Relaxed structures from a DFT study of the hcp Ru(0001) / about 10 Å of melt-quenched Ta / hcp Ru(0001) junction

They can include metastable forms and reference structures, such as a clean host or a free molecule. Learned potentials proposed many of the starting structures, and made any amorphous part.

The stack (Ru120Ta41), relaxed in r2SCAN under constraints:
161
Lattice="9.3677 0 0 -4.6838 8.1127 0 0 0 43" pbc="T T F"
Ru 3.123 0 6.5
Ru 7.806 0 6.5
Ru 0.781 1.352 6.5
Ru 5.464 1.352 6.5
Ru -1.561 2.704 6.5
Ru 3.123 2.704 6.5
Ru 0.781 4.056 6.5
Ru 5.464 4.056 6.5
Ru -1.561 5.408 6.5
Ru 3.123 5.408 6.5
Ru -3.903 6.761 6.5
Ru 0.781 6.761 6.5
Ru 0 0 8.631
Ru 4.684 0 8.631
Ru 2.342 1.352 8.631
Ru 7.026 1.352 8.631
Ru 0 2.704 8.631
Ru 4.684 2.704 8.631
Ru -2.342 4.056 8.631
Ru 2.342 4.056 8.631
Ru 0 5.408 8.631
Ru 4.684 5.408 8.631
Ru -2.342 6.761 8.631
Ru 2.342 6.761 8.631
Ru 0.77 6.75 10.743
Ru 3.116 0.005 10.762
Ru 0.782 1.361 10.761
Ru 5.45 1.36 10.754
Ru -1.559 2.715 10.761
Ru 3.114 2.707 10.77
Ru 0.774 4.045 10.774
Ru 5.469 4.061 10.767
Ru -1.563 5.4 10.77
Ru 3.119 5.395 10.751
Ru -3.895 6.75 10.758
Ru 3.119 8.11 10.753
Ru 7.013 1.358 12.829
Ru 2.313 6.731 12.842
Ru -4.678 8.106 12.832
Ru -0.014 8.086 12.848
Ru 2.348 1.342 12.906
Ru 0.009 2.739 12.945
Ru 4.677 2.727 12.899
Ru 2.305 4.053 12.885
Ru 7.002 4.063 12.923
Ru 0.007 5.381 12.872
Ru 4.663 5.388 12.88
Ru -2.326 6.762 12.897
Ru 5.456 1.29 14.915
Ru 5.412 6.739 14.938
Ru 3.133 8.11 14.915
Ru 0.724 1.3 14.973
Ru 7.773 2.632 14.994
Ru 3.113 2.755 15.044
Ru 3.073 5.435 15.025
Ru 0.783 6.734 15.003
Ru 3.153 0.025 15.093
Ru 5.454 4.105 15.136
Ru -1.501 5.406 15.073
Ru 0.705 3.905 15.611
Ta 6.277 0.119 17.135
Ta 2.123 1.605 17.191
Ta 4.843 2.499 17.177
Ta -2.447 6.737 17.153
Ta 4.092 6.784 17.19
Ta -0.684 1.449 17.309
Ta -1.936 3.919 17.26
Ta 2.676 4.378 17.502
Ta 0.265 5.784 17.54
Ta 4.979 4.778 18.902
Ta -0.43 8.092 18.946
Ta 0.473 3.457 19.085
Ta 1.004 0.18 19.22
Ta 6.739 2.23 19.433
Ta 2.63 7.436 19.607
Ta -1.92 5.309 19.744
Ta 3.344 2.325 19.806
Ta 2.662 4.662 20.83
Ta 0.349 6.094 20.885
Ta 4.958 6.433 21.122
Ta -1.886 7.882 21.285
Ta 0.439 1.982 21.389
Ta 5.423 0.867 21.634
Ta 5.347 3.586 21.557
Ta 2.46 7.212 22.627
Ta -2.158 5.139 22.673
Ta 3.103 2.241 22.886
Ta 0.947 4.34 23.09
Ta -3.75 8.036 23.25
Ta 7.675 2.114 23.256
Ta 4.058 5.268 23.493
Ta -0.483 7.031 23.554
Ta 5.721 3.476 24.818
Ta 5.737 0.733 24.905
Ta 0.601 2.145 25.032
Ta -0.933 4.437 25.178
Ta 3.739 7.933 25.217
Ta 2.94 0.662 25.298
Ta 2.945 3.597 25.34
Ta 1.599 6.052 25.294
Ta -3.114 6.27 25.319
Ru 7.107 2.161 26.791
Ru 4.538 6.204 27.332
Ru -0.143 6.252 27.287
Ru 4.605 0.861 27.423
Ru -0.017 3.493 27.436
Ru 4.628 3.481 27.424
Ru -2.464 4.795 27.362
Ru 2.212 7.624 27.385
Ru -0.023 0.843 27.45
Ru 2.231 2.151 27.508
Ru 2.289 4.843 27.53
Ru -2.4 7.602 27.517
Ru -0.914 2.166 29.492
Ru -0.87 4.886 29.507
Ru -3.232 6.199 29.54
Ru 1.445 6.239 29.535
Ru 3.813 7.56 29.517
Ru 1.463 0.801 29.607
Ru 6.169 0.836 29.563
Ru 3.844 2.169 29.588
Ru 1.462 3.523 29.608
Ru 6.167 3.49 29.568
Ru 3.837 4.859 29.578
Ru -0.849 7.576 29.563
Ru -0.104 0.811 31.673
Ru 4.601 0.807 31.688
Ru 2.252 2.162 31.682
Ru 6.945 2.162 31.664
Ru -0.105 3.515 31.672
Ru 4.603 3.517 31.693
Ru -2.429 4.861 31.665
Ru 2.248 4.881 31.68
Ru -0.1 6.215 31.669
Ru 4.585 6.223 31.67
Ru -2.434 7.556 31.679
Ru 2.251 7.575 31.665
Ru 1.471 0.81 33.804
Ru 6.155 0.81 33.804
Ru -0.871 2.162 33.804
Ru 3.813 2.162 33.804
Ru 1.471 3.514 33.804
Ru 6.155 3.514 33.804
Ru -0.871 4.866 33.804
Ru 3.813 4.866 33.804
Ru -3.213 6.218 33.804
Ru 1.471 6.218 33.804
Ru -0.871 7.57 33.804
Ru 3.813 7.57 33.804
Ru -0.091 0.81 35.935
Ru 4.593 0.81 35.935
Ru 2.251 2.162 35.935
Ru 6.935 2.162 35.935
Ru -0.091 3.514 35.935
Ru 4.593 3.514 35.935
Ru -2.432 4.866 35.935
Ru 2.251 4.866 35.935
Ru -0.091 6.218 35.935
Ru 4.593 6.218 35.935
Ru -2.432 7.57 35.935
Ru 2.251 7.57 35.935

The stack (Ru120Ta41), relaxed in r2SCAN under constraints:
161
Lattice="9.3677 0 0 -4.6838 8.1127 0 0 0 43" pbc="T T F"
Ru 3.123 0 6.5
Ru 7.806 0 6.5
Ru 0.781 1.352 6.5
Ru 5.464 1.352 6.5
Ru -1.561 2.704 6.5
Ru 3.123 2.704 6.5
Ru 0.781 4.056 6.5
Ru 5.464 4.056 6.5
Ru -1.561 5.408 6.5
Ru 3.123 5.408 6.5
Ru -3.903 6.761 6.5
Ru 0.781 6.761 6.5
Ru 0 0 8.631
Ru 4.684 0 8.631
Ru 2.342 1.352 8.631
Ru 7.026 1.352 8.631
Ru 0 2.704 8.631
Ru 4.684 2.704 8.631
Ru -2.342 4.056 8.631
Ru 2.342 4.056 8.631
Ru 0 5.408 8.631
Ru 4.684 5.408 8.631
Ru -2.342 6.761 8.631
Ru 2.342 6.761 8.631
Ru -1.577 5.407 10.747
Ru 3.124 0.004 10.752
Ru 7.801 0.006 10.762
Ru 0.776 1.343 10.752
Ru 5.467 1.365 10.78
Ru 3.13 2.703 10.756
Ru 7.792 2.691 10.756
Ru 5.457 4.049 10.763
Ru 0.78 4.059 10.752
Ru 3.118 5.417 10.753
Ru 0.777 6.783 10.754
Ru 5.463 6.761 10.768
Ru 2.357 1.375 12.84
Ru -0.023 2.699 12.841
Ru -0.013 5.433 12.823
Ru 4.67 0.049 12.911
Ru 4.645 2.706 12.926
Ru 2.368 4.03 12.852
Ru 7.003 4.033 12.871
Ru 4.673 5.384 12.88
Ru -2.324 6.791 12.889
Ru 2.34 6.771 12.879
Ru 4.644 8.099 12.901
Ru 7.021 1.334 12.971
Ru 0.824 1.386 14.906
Ru 0.806 4.09 14.877
Ru -1.514 5.318 14.917
Ru -3.879 6.724 14.944
Ru -1.528 2.72 15.048
Ru 3.059 5.397 14.969
Ru 0.759 6.766 14.973
Ru 3.139 0.219 15.098
Ru 5.484 1.384 15.15
Ru 5.505 4.027 15.092
Ru 3.074 8.063 15.196
Ru 3.067 2.824 15.785
Ta -1.675 6.721 16.996
Ta 0.573 2.728 17.093
Ta 4.474 5.282 17.149
Ta -4.247 8.013 17.083
Ta 1.184 5.495 17.194
Ta 5.299 0.082 17.448
Ta -2.077 4.216 17.395
Ta 7.518 1.539 17.534
Ta 4.883 2.695 17.709
Ta 2.642 0.882 18.446
Ta 2.463 3.717 18.785
Ta 3.117 6.927 18.797
Ta -3.313 6.404 19.429
Ta 0.14 1.179 19.64
Ta -0.177 4.04 19.576
Ta -0.475 6.905 19.768
Ta 6.692 3.395 20.145
Ta 6.691 0.664 20.47
Ta 4.143 1.743 20.492
Ta 4.249 4.564 20.523
Ta 1.775 5.882 21.018
Ta 1.696 2.988 21.463
Ta 4.266 7.219 21.598
Ta 2.112 0.031 21.668
Ta -0.755 2.155 22.31
Ta -0.374 4.99 22.443
Ta 6.203 5.392 22.469
Ta 0.079 7.829 22.465
Ta 5.801 2.467 22.717
Ta 3.152 4.838 23.156
Ta 3.159 1.895 23.528
Ta 2.629 7.971 23.504
Ta 0.679 0.773 24.504
Ta -1.735 7.275 24.645
Ta 1.029 3.43 24.712
Ta -1.747 4.69 24.862
Ta 1.035 6.117 24.898
Ta 4.76 6.381 24.878
Ta 5.182 0.838 25.116
Ta 7.624 2.113 25.071
Ta 4.797 3.679 25.082
Ru 2.217 1.127 26.702
Ru -0.1 2.395 27.098
Ru 2.229 3.809 27.068
Ru -0.156 5.108 27.052
Ru -2.549 6.487 27.064
Ru 2.243 6.518 27.135
Ru 4.49 7.865 27.096
Ru 6.818 3.791 27.187
Ru -0.207 7.76 27.196
Ru 6.862 1.045 27.257
Ru 4.493 2.395 27.268
Ru 4.486 5.128 27.256
Ru 0.647 1.064 29.233
Ru 0.629 3.775 29.218
Ru -1.728 5.15 29.23
Ru 5.295 1.05 29.323
Ru 2.913 2.416 29.275
Ru 7.657 2.431 29.265
Ru 5.307 3.77 29.315
Ru 2.928 5.13 29.288
Ru 0.632 6.458 29.263
Ru 5.312 6.509 29.276
Ru -1.76 7.848 29.255
Ru 2.978 7.823 29.328
Ru 2.173 1.064 31.391
Ru 6.861 1.072 31.412
Ru -0.155 2.422 31.382
Ru 4.508 2.419 31.408
Ru 2.17 3.772 31.398
Ru 6.87 3.775 31.406
Ru -0.171 5.115 31.384
Ru 4.52 5.13 31.393
Ru -2.503 6.473 31.399
Ru 2.169 6.477 31.41
Ru -0.178 7.812 31.394
Ru 4.531 7.842 31.402
Ru 0.612 1.066 33.526
Ru 5.296 1.066 33.526
Ru 2.954 2.418 33.526
Ru 7.638 2.418 33.526
Ru 0.612 3.77 33.526
Ru 5.296 3.77 33.526
Ru -1.729 5.122 33.526
Ru 2.954 5.122 33.526
Ru 0.612 6.474 33.526
Ru 5.296 6.474 33.526
Ru -1.729 7.827 33.526
Ru 2.954 7.827 33.526
Ru 2.174 1.066 35.657
Ru 6.858 1.066 35.657
Ru -0.168 2.418 35.657
Ru 4.516 2.418 35.657
Ru 2.174 3.77 35.657
Ru 6.858 3.77 35.657
Ru -0.168 5.122 35.657
Ru 4.516 5.122 35.657
Ru -2.51 6.474 35.657
Ru 2.174 6.474 35.657
Ru -0.168 7.827 35.657
Ru 4.516 7.827 35.657

The stack (Ru120Ta41), relaxed in r2SCAN under constraints:
161
Lattice="9.3677 0 0 -4.6838 8.1127 0 0 0 43" pbc="T T F"
Ru 3.123 0 6.5
Ru 7.806 0 6.5
Ru 0.781 1.352 6.5
Ru 5.464 1.352 6.5
Ru -1.561 2.704 6.5
Ru 3.123 2.704 6.5
Ru 0.781 4.056 6.5
Ru 5.464 4.056 6.5
Ru -1.561 5.408 6.5
Ru 3.123 5.408 6.5
Ru -3.903 6.761 6.5
Ru 0.781 6.761 6.5
Ru 0 0 8.631
Ru 4.684 0 8.631
Ru 2.342 1.352 8.631
Ru 7.026 1.352 8.631
Ru 0 2.704 8.631
Ru 4.684 2.704 8.631
Ru -2.342 4.056 8.631
Ru 2.342 4.056 8.631
Ru 0 5.408 8.631
Ru 4.684 5.408 8.631
Ru -2.342 6.761 8.631
Ru 2.342 6.761 8.631
Ru 7.794 0.021 10.742
Ru 3.121 5.409 10.744
Ru 0.772 6.764 10.749
Ru 3.125 0.011 10.763
Ru 0.785 1.361 10.757
Ru 5.46 1.362 10.764
Ru -1.562 2.713 10.764
Ru 3.126 2.696 10.76
Ru 0.781 4.038 10.768
Ru 5.46 4.056 10.761
Ru -1.569 5.397 10.753
Ru 5.458 6.762 10.761
Ru 9.339 0.042 12.844
Ru -0.006 5.39 12.849
Ru -2.328 6.755 12.847
Ru 2.351 6.778 12.84
Ru 4.687 0.035 12.897
Ru 2.32 1.369 12.931
Ru 7.015 1.405 12.883
Ru -0.055 2.679 12.928
Ru 4.694 2.731 12.919
Ru 2.37 4.048 12.861
Ru 6.981 4.011 12.876
Ru 4.676 5.365 12.867
Ru -1.597 5.329 14.941
Ru 0.794 6.734 14.878
Ru 5.445 6.785 14.862
Ru 3.102 0.004 14.989
Ru 7.746 0.073 15.009
Ru 0.848 3.982 14.958
Ru 3.083 5.421 14.979
Ru 0.777 1.314 15.074
Ru 5.533 1.518 15.129
Ru 3.144 2.734 15.106
Ru -1.578 2.757 15.576
Ru 5.366 4.316 15.828
Ta 0.091 5.186 16.992
Ta -2.574 6.513 16.997
Ta 3.935 6.919 17.007
Ta 0.382 7.926 17.054
Ta 2.783 1.09 17.392
Ta 2.737 4.1 17.4
Ta 0.437 2.351 17.507
Ta 5.051 2.641 17.722
Ta 7.39 1.121 17.84
Ta -1.919 3.938 18.415
Ta 1.893 6.432 18.831
Ta 5.021 5.35 18.914
Ta 0.942 0.028 19.321
Ta -1.13 6.578 19.379
Ta 0.701 4.245 19.681
Ta 5.238 0.652 19.928
Ta 2.609 2.103 20.025
Ta -0.777 2.13 20.48
Ta 3.31 7.58 20.645
Ta 5.775 3.155 20.668
Ta 3.297 4.664 20.983
Ta -1.399 4.727 21.518
Ta 5.619 6.248 21.589
Ta 0.858 6.361 21.75
Ta -1.516 7.783 21.995
Ta 1.297 3.473 22.424
Ta 0.411 0.673 22.628
Ta 6.576 0.999 22.57
Ta 3.871 2.149 22.677
Ta 5.553 4.249 23.326
Ta 3.104 6.401 23.322
Ta -1.244 3.009 23.68
Ta -1.662 5.809 24.392
Ta 0.662 7.532 24.674
Ta 2.918 0.511 24.824
Ta 0.804 4.898 24.79
Ta 5.272 6.788 24.92
Ta 3.462 4.115 25.023
Ta 7.925 0.593 25.055
Ta 5.51 2.13 25.074
Ta 0.96 2.168 25.135
Ru 6.654 4.339 26.343
Ru -0.406 3.071 27.037
Ru -0.259 5.693 27.035
Ru 2.139 6.945 26.966
Ru 4.465 0.298 27.143
Ru -2.533 7.026 27.064
Ru 9.191 0.247 27.2
Ru 6.798 1.645 27.244
Ru 2.1 4.281 27.205
Ru 4.454 5.625 27.186
Ru 2.208 1.602 27.251
Ru 4.444 2.992 27.287
Ru 0.502 4.315 29.248
Ru -1.808 5.624 29.243
Ru 0.575 6.995 29.192
Ru 2.905 0.218 29.291
Ru 7.578 0.212 29.263
Ru 0.536 1.632 29.27
Ru 5.24 1.584 29.329
Ru 2.875 2.954 29.349
Ru 7.571 2.979 29.315
Ru 5.275 4.32 29.31
Ru 2.894 5.662 29.284
Ru 5.257 6.993 29.289
Ru 4.462 0.23 31.409
Ru 9.144 0.248 31.395
Ru 2.108 1.587 31.417
Ru 6.808 1.593 31.412
Ru -0.23 2.955 31.409
Ru 4.458 2.954 31.415
Ru 2.095 4.316 31.41
Ru 6.804 4.308 31.405
Ru -0.233 5.664 31.385
Ru 4.451 5.657 31.411
Ru -2.563 7.001 31.401
Ru 2.109 7.007 31.4
Ru 2.894 0.246 33.532
Ru 7.578 0.246 33.532
Ru 0.552 1.599 33.532
Ru 5.236 1.599 33.532
Ru 2.894 2.951 33.532
Ru 7.578 2.951 33.532
Ru 0.552 4.303 33.532
Ru 5.236 4.303 33.532
Ru -1.79 5.655 33.532
Ru 2.894 5.655 33.532
Ru 0.552 7.007 33.532
Ru 5.236 7.007 33.532
Ru 4.456 0.246 35.663
Ru 9.139 0.246 35.663
Ru 2.114 1.599 35.663
Ru 6.798 1.599 35.663
Ru -0.228 2.951 35.663
Ru 4.456 2.951 35.663
Ru 2.114 4.303 35.663
Ru 6.798 4.303 35.663
Ru -0.228 5.655 35.663
Ru 4.456 5.655 35.663
Ru -2.57 7.007 35.663
Ru 2.114 7.007 35.663

One of the parted halves (Ru72Ta41), relaxed in r2SCAN with the first 24 atoms held:
113
Lattice="9.3677 0 0 -4.6838 8.1127 0 0 0 43" pbc="T T F"
Ru 3.123 0 6.5
Ru 7.806 0 6.5
Ru 0.781 1.352 6.5
Ru 5.464 1.352 6.5
Ru -1.561 2.704 6.5
Ru 3.123 2.704 6.5
Ru 0.781 4.056 6.5
Ru 5.464 4.056 6.5
Ru -1.561 5.408 6.5
Ru 3.123 5.408 6.5
Ru -3.903 6.761 6.5
Ru 0.781 6.761 6.5
Ru 0 0 8.631
Ru 4.684 0 8.631
Ru 2.342 1.352 8.631
Ru 7.026 1.352 8.631
Ru 0 2.704 8.631
Ru 4.684 2.704 8.631
Ru -2.342 4.056 8.631
Ru 2.342 4.056 8.631
Ru 0 5.408 8.631
Ru 4.684 5.408 8.631
Ru -2.342 6.761 8.631
Ru 2.342 6.761 8.631
Ru 0.771 6.75 10.741
Ru 3.117 0.005 10.761
Ru 0.783 1.362 10.759
Ru 5.451 1.361 10.752
Ru -1.558 2.716 10.761
Ru 3.115 2.708 10.77
Ru 0.775 4.046 10.773
Ru 5.469 4.062 10.767
Ru -1.562 5.4 10.769
Ru 3.12 5.396 10.75
Ru -3.896 6.75 10.757
Ru 3.12 8.11 10.753
Ru 7.013 1.359 12.827
Ru 2.314 6.733 12.842
Ru -4.677 8.107 12.83
Ru -0.011 8.089 12.843
Ru 2.349 1.344 12.9
Ru 0.01 2.74 12.941
Ru 4.68 2.728 12.899
Ru 2.306 4.055 12.885
Ru 7.004 4.064 12.924
Ru 0.009 5.384 12.872
Ru 4.663 5.389 12.882
Ru -2.326 6.762 12.893
Ru 7.822 0.003 14.912
Ru 5.46 1.292 14.916
Ru 5.409 6.744 14.936
Ru 0.731 1.303 14.968
Ru 7.78 2.63 14.994
Ru 3.117 2.756 15.04
Ru 3.067 5.439 15.032
Ru 0.782 6.745 15
Ru 3.156 0.03 15.081
Ru 5.455 4.108 15.138
Ru -1.498 5.405 15.066
Ru 0.712 3.906 15.601
Ta 6.32 0.118 17.142
Ta -2.43 6.746 17.128
Ta 2.137 1.607 17.192
Ta 4.851 2.485 17.171
Ta -1.931 3.91 17.248
Ta 4.088 6.766 17.187
Ta -0.655 1.448 17.316
Ta 2.684 4.352 17.516
Ta 0.295 5.773 17.517
Ta 4.979 4.779 18.899
Ta -0.379 8.111 18.92
Ta 0.444 3.468 19.12
Ta 1.013 0.14 19.183
Ta 6.73 2.234 19.442
Ta -1.9 5.35 19.662
Ta 2.652 7.484 19.662
Ta 3.34 2.31 19.822
Ta 2.659 4.657 20.807
Ta 0.372 6.125 20.855
Ta 4.958 6.416 21.119
Ta -1.832 7.867 21.225
Ta 0.596 1.871 21.387
Ta 5.285 3.575 21.503
Ta 5.416 0.863 21.735
Ta -2.082 5.071 22.483
Ta 2.459 7.13 22.698
Ta 3.142 2.116 23.018
Ta 1.014 4.261 22.976
Ta 7.746 1.895 23.181
Ta -3.637 7.943 23.222
Ta 3.999 5.132 23.541
Ta -0.554 7.04 23.614
Ta 5.637 3.254 24.5
Ta 0.747 2.054 24.793
Ta -0.906 4.258 24.885
Ta 5.792 0.532 25.081
Ta -2.989 6.067 25.079
Ta 3.956 7.72 25.233
Ta 1.632 5.906 25.292
Ta 2.894 3.477 25.752
Ta 2.875 0.511 25.909
Ru 7.553 2.029 26.233
Ru 4.305 5.437 26.635
Ru -0.549 6.225 26.65
Ru 4.997 2.599 26.889
Ru 6.801 4.4 26.923
Ru 0.265 3.491 27.063
Ru 0.257 0.974 27.224
Ru 2.569 7.66 27.274
Ru -3.018 7.052 27.43
Ru 4.835 0.269 27.597
Ru 1.981 5.153 27.628
Ru 2.519 2.119 27.814

One of the parted halves (Ru72Ta41, net moment 0.6 μB), relaxed in r2SCAN with the first 24 atoms held:
113
Lattice="9.3677 0 0 -4.6838 8.1127 0 0 0 43" pbc="T T F"
Ru 3.123 0 6.5
Ru 7.806 0 6.5
Ru 0.781 1.352 6.5
Ru 5.464 1.352 6.5
Ru -1.561 2.704 6.5
Ru 3.123 2.704 6.5
Ru 0.781 4.056 6.5
Ru 5.464 4.056 6.5
Ru -1.561 5.408 6.5
Ru 3.123 5.408 6.5
Ru -3.903 6.761 6.5
Ru 0.781 6.761 6.5
Ru 0 0 8.631
Ru 4.684 0 8.631
Ru 2.342 1.352 8.631
Ru 7.026 1.352 8.631
Ru 0 2.704 8.631
Ru 4.684 2.704 8.631
Ru -2.342 4.056 8.631
Ru 2.342 4.056 8.631
Ru 0 5.408 8.631
Ru 4.684 5.408 8.631
Ru -2.342 6.761 8.631
Ru 2.342 6.761 8.631
Ru 0.771 6.75 10.741
Ru 3.116 0.005 10.761
Ru 0.783 1.362 10.76
Ru 5.451 1.361 10.751
Ru -1.558 2.716 10.761
Ru 3.116 2.708 10.77
Ru 0.775 4.046 10.773
Ru 5.469 4.062 10.767
Ru -1.562 5.4 10.77
Ru 3.12 5.396 10.75
Ru -3.896 6.749 10.757
Ru 3.12 8.11 10.753
Ru 7.013 1.359 12.826
Ru 2.313 6.733 12.843
Ru -4.677 8.107 12.829
Ru -0.011 8.089 12.843
Ru 2.349 1.344 12.899
Ru 0.01 2.74 12.94
Ru 4.68 2.728 12.899
Ru 2.306 4.055 12.886
Ru 7.003 4.064 12.925
Ru 0.009 5.383 12.871
Ru 4.663 5.388 12.884
Ru -2.326 6.762 12.892
Ru 7.823 0.003 14.912
Ru 5.46 1.291 14.916
Ru 5.411 6.745 14.936
Ru 0.731 1.303 14.967
Ru 7.78 2.63 14.994
Ru 3.117 2.756 15.04
Ru 3.065 5.439 15.034
Ru 0.78 6.744 14.999
Ru 3.156 0.03 15.08
Ru 5.455 4.108 15.141
Ru -1.497 5.404 15.065
Ru 0.713 3.905 15.6
Ta 6.323 0.111 17.141
Ta -2.424 6.742 17.128
Ta 2.137 1.604 17.191
Ta 4.853 2.479 17.171
Ta -1.929 3.906 17.248
Ta 4.093 6.762 17.187
Ta -0.654 1.444 17.316
Ta 2.689 4.347 17.517
Ta 0.3 5.767 17.518
Ta 4.982 4.775 18.899
Ta -0.374 8.107 18.92
Ta 0.446 3.462 19.12
Ta 1.016 0.133 19.182
Ta 6.733 2.228 19.441
Ta -1.897 5.345 19.662
Ta 2.656 7.478 19.662
Ta 3.342 2.305 19.821
Ta 2.663 4.652 20.806
Ta 0.376 6.119 20.853
Ta 4.961 6.411 21.119
Ta -1.829 7.862 21.224
Ta 0.597 1.862 21.387
Ta 5.288 3.569 21.503
Ta 5.419 0.857 21.735
Ta -2.079 5.066 22.482
Ta 2.46 7.123 22.698
Ta 3.146 2.109 23.018
Ta 1.017 4.254 22.973
Ta 7.747 1.888 23.18
Ta -3.633 7.937 23.223
Ta 4.002 5.126 23.542
Ta -0.551 7.033 23.612
Ta 5.64 3.247 24.499
Ta 0.751 2.047 24.795
Ta -0.903 4.25 24.883
Ta 5.793 0.525 25.081
Ta -2.986 6.059 25.079
Ta 3.958 7.712 25.233
Ta 1.634 5.896 25.292
Ta 2.902 3.468 25.752
Ta 2.873 0.503 25.905
Ru 7.555 2.022 26.23
Ru 4.311 5.431 26.635
Ru -0.544 6.225 26.64
Ru 5.003 2.594 26.889
Ru 6.807 4.395 26.922
Ru 0.268 3.482 27.06
Ru 0.253 0.961 27.225
Ru 2.56 7.648 27.268
Ru -3.009 7.046 27.432
Ru 4.828 0.27 27.599
Ru 1.989 5.136 27.629
Ru 2.508 2.116 27.819

One of the parted halves (Ru48), relaxed in r2SCAN with the first 24 atoms held:
48
Lattice="9.3677 0 0 -4.6838 8.1127 0 0 0 43" pbc="T T F"
Ru 1.471 0.81 33.804
Ru 6.155 0.81 33.804
Ru -0.871 2.162 33.804
Ru 3.813 2.162 33.804
Ru 1.471 3.514 33.804
Ru 6.155 3.514 33.804
Ru -0.871 4.866 33.804
Ru 3.813 4.866 33.804
Ru -3.213 6.218 33.804
Ru 1.471 6.218 33.804
Ru -0.871 7.57 33.804
Ru 3.813 7.57 33.804
Ru -0.091 0.81 35.935
Ru 4.593 0.81 35.935
Ru 2.251 2.162 35.935
Ru 6.935 2.162 35.935
Ru -0.091 3.514 35.935
Ru 4.593 3.514 35.935
Ru -2.432 4.866 35.935
Ru 2.251 4.866 35.935
Ru -0.091 6.218 35.935
Ru 4.593 6.218 35.935
Ru -2.432 7.57 35.935
Ru 2.251 7.57 35.935
Ru 1.468 0.809 29.622
Ru 6.151 0.811 29.622
Ru -0.875 2.161 29.622
Ru 3.809 2.162 29.622
Ru 1.467 3.515 29.622
Ru 6.152 3.513 29.622
Ru -0.875 4.866 29.622
Ru 3.808 4.866 29.622
Ru -3.217 6.219 29.622
Ru 1.468 6.217 29.622
Ru -0.875 7.57 29.622
Ru 3.809 7.57 29.622
Ru -0.093 0.81 31.672
Ru 4.59 0.81 31.672
Ru 2.249 2.162 31.672
Ru 6.933 2.162 31.672
Ru -0.093 3.514 31.672
Ru 4.591 3.514 31.672
Ru -2.435 4.866 31.672
Ru 2.249 4.866 31.672
Ru -0.093 6.218 31.672
Ru 4.59 6.218 31.672
Ru -2.435 7.57 31.672
Ru 2.249 7.57 31.672

One of the parted halves (Ru72Ta41), relaxed in r2SCAN with the first 24 atoms held:
113
Lattice="9.3677 0 0 -4.6838 8.1127 0 0 0 43" pbc="T T F"
Ru 0.612 1.066 33.526
Ru 5.296 1.066 33.526
Ru 2.954 2.418 33.526
Ru 7.638 2.418 33.526
Ru 0.612 3.77 33.526
Ru 5.296 3.77 33.526
Ru -1.729 5.122 33.526
Ru 2.954 5.122 33.526
Ru 0.612 6.474 33.526
Ru 5.296 6.474 33.526
Ru -1.729 7.827 33.526
Ru 2.954 7.827 33.526
Ru 2.174 1.066 35.657
Ru 6.858 1.066 35.657
Ru -0.168 2.418 35.657
Ru 4.516 2.418 35.657
Ru 2.174 3.77 35.657
Ru 6.858 3.77 35.657
Ru -0.168 5.122 35.657
Ru 4.516 5.122 35.657
Ru -2.51 6.474 35.657
Ru 2.174 6.474 35.657
Ru -0.168 7.827 35.657
Ru 4.516 7.827 35.657
Ru 0.09 0.884 14.419
Ru 1.039 3.303 14.43
Ru 2.877 5.182 14.69
Ru 5.362 6.051 14.672
Ru -1.205 4.101 15.018
Ru 0.06 6.704 14.972
Ru 2.42 0.348 15.16
Ru 5.652 3.33 15.496
Ru 7.465 1.589 15.698
Ru 3.049 2.797 15.884
Ru 4.907 0.9 15.982
Ta -2.051 6.223 16.225
Ru 2.326 7.224 16.162
Ta 0.988 4.932 16.48
Ta 4.802 7.66 16.595
Ta 0.427 2.265 16.746
Ta 4.231 4.911 16.799
Ta -2.114 3.856 17.428
Ta 2.657 0.549 17.686
Ta 4.926 2.31 18.113
Ta 0.299 7.265 18.068
Ta 7.455 1.244 18.243
Ta 2.298 3.335 18.605
Ta 2.904 6.498 18.667
Ta 5.634 5.993 19.009
Ta -0.265 3.745 19.433
Ta 0.591 0.842 19.516
Ta 6.543 3.416 20.224
Ta -1.449 6.477 20.22
Ta 3.464 1.255 20.406
Ta 6.122 0.345 20.522
Ta 3.892 4.148 20.669
Ta 1.291 5.714 20.803
Ta 3.91 6.911 21.332
Ta 1.41 2.903 21.49
Ta 8.333 1.731 21.807
Ta -3.179 8.05 22.2
Ta 5.439 2.255 22.544
Ta -0.672 4.49 22.461
Ta 5.929 5.202 22.5
Ta -0.385 7.494 22.653
Ta 2.677 4.957 23.13
Ta 2.331 7.969 23.4
Ta 2.883 1.973 23.521
Ta 0.162 0.989 24.644
Ta 7.33 2.568 24.696
Ta 4.512 6.488 24.736
Ta 0.876 3.556 24.871
Ta -1.873 5.156 24.918
Ta 4.651 3.81 24.952
Ta 0.873 6.292 25.044
Ta -2.151 7.728 25.016
Ta 5.01 0.983 25.064
Ru 6.924 1.028 27.026
Ru 2.179 1.164 27.03
Ru -0.197 2.402 27.056
Ru 2.247 3.806 27.083
Ru 6.824 3.766 27.139
Ru -0.189 5.098 27.115
Ru 4.529 7.819 27.137
Ru 4.493 2.448 27.226
Ru 4.49 5.144 27.217
Ru -2.539 6.432 27.226
Ru 2.274 6.497 27.161
Ru -0.183 7.795 27.201
Ru 0.627 1.08 29.229
Ru 5.332 1.056 29.25
Ru 7.639 2.41 29.23
Ru 0.629 3.763 29.237
Ru 2.939 2.424 29.279
Ru 5.309 3.77 29.309
Ru -1.724 5.107 29.279
Ru 2.941 5.125 29.297
Ru 0.629 6.461 29.262
Ru 5.299 6.491 29.317
Ru 2.962 7.838 29.285
Ru -1.739 7.852 29.264
Ru 2.171 1.07 31.397
Ru 6.859 1.07 31.398
Ru -0.168 2.422 31.38
Ru 4.517 2.409 31.398
Ru 2.167 3.769 31.4
Ru 6.868 3.761 31.407
Ru -0.164 5.118 31.394
Ru 4.517 5.123 31.4
Ru -2.499 6.475 31.41
Ru 2.171 6.484 31.404
Ru -0.167 7.825 31.389
Ru 4.521 7.843 31.398
